Relaxed structures: SrPbPBr

In SrPbPBr, every Br atom was replaced by Cl or I. Each began in the structure of SrPbPBr, and the atoms and the lattice relaxed within its symmetry.

SrPbPBr (Pmm2), unstable to distortion according to a learned potential, relaxed in rVV10 (VASP):
{"group": "Pmm2", "cell": {"a": 4.249, "b": 4.957, "c": 7.843}, "sites": [["Br", "1c", 0.5, 0, 0.2022], ["P", "1b", 0, 0.5, 0.6723], ["Pb", "1d", 0.5, 0.5, 0.8926], ["Sr", "1a", 0, 0, 0.469]]}

SrPbPBr (Pmm2), unstable to distortion according to a learned potential, relaxed in LDA (GPAW):
{"group": "Pmm2", "cell": {"a": 4.108, "b": 4.908, "c": 7.553}, "sites": [["Br", "1c", 0.5, 0, 0.1971], ["P", "1b", 0, 0.5, 0.6726], ["Pb", "1d", 0.5, 0.5, 0.8968], ["Sr", "1a", 0, 0, 0.4697]]}

SrPbPCl (Pmm2), unstable to distortion according to a learned potential, relaxed in rVV10 (VASP):
{"group": "Pmm2", "cell": {"a": 4.226, "b": 5.118, "c": 7.184}, "sites": [["Cl", "1c", 0.5, 0, 0.1993], ["P", "1b", 0, 0.5, 0.6674], ["Pb", "1d", 0.5, 0.5, 0.9101], ["Sr", "1a", 0, 0, 0.4595]]}

SrPbPI (Pmm2), unstable to distortion according to a learned potential, relaxed in rVV10 (VASP):
{"group": "Pmm2", "cell": {"a": 4.313, "b": 4.906, "c": 8.375}, "sites": [["I", "1c", 0.5, 0, 0.1981], ["P", "1b", 0, 0.5, 0.6757], ["Pb", "1d", 0.5, 0.5, 0.8796], ["Sr", "1a", 0, 0, 0.4828]]}

SrPbPI (Pmm2), unstable to distortion according to a learned potential, relaxed in LDA (GPAW):
{"group": "Pmm2", "cell": {"a": 4.169, "b": 4.851, "c": 8.075}, "sites": [["I", "1c", 0.5, 0, 0.1933], ["P", "1b", 0, 0.5, 0.6763], ["Pb", "1d", 0.5, 0.5, 0.8833], ["Sr", "1a", 0, 0, 0.4833]]}

SrPbPI (Pmm2), held on the lattice of SrPbPBr, relaxed in rVV10 (VASP):
{"group": "Pmm2", "cell": {"a": 4.249, "b": 4.958, "c": 7.841}, "sites": [["I", "1c", 0.5, 0, 0.1876], ["P", "1b", 0, 0.5, 0.6724], ["Pb", "1d", 0.5, 0.5, 0.8896], ["Sr", "1a", 0, 0, 0.4866]]}

SrPbPI (Pmm2), held on the lattice of SrPbPBr, relaxed in LDA (GPAW):
{"group": "Pmm2", "cell": {"a": 4.108, "b": 4.911, "c": 7.548}, "sites": [["I", "1c", 0.5, 0, 0.1825], ["P", "1b", 0, 0.5, 0.6721], ["Pb", "1d", 0.5, 0.5, 0.8935], ["Sr", "1a", 0, 0, 0.4881]]}
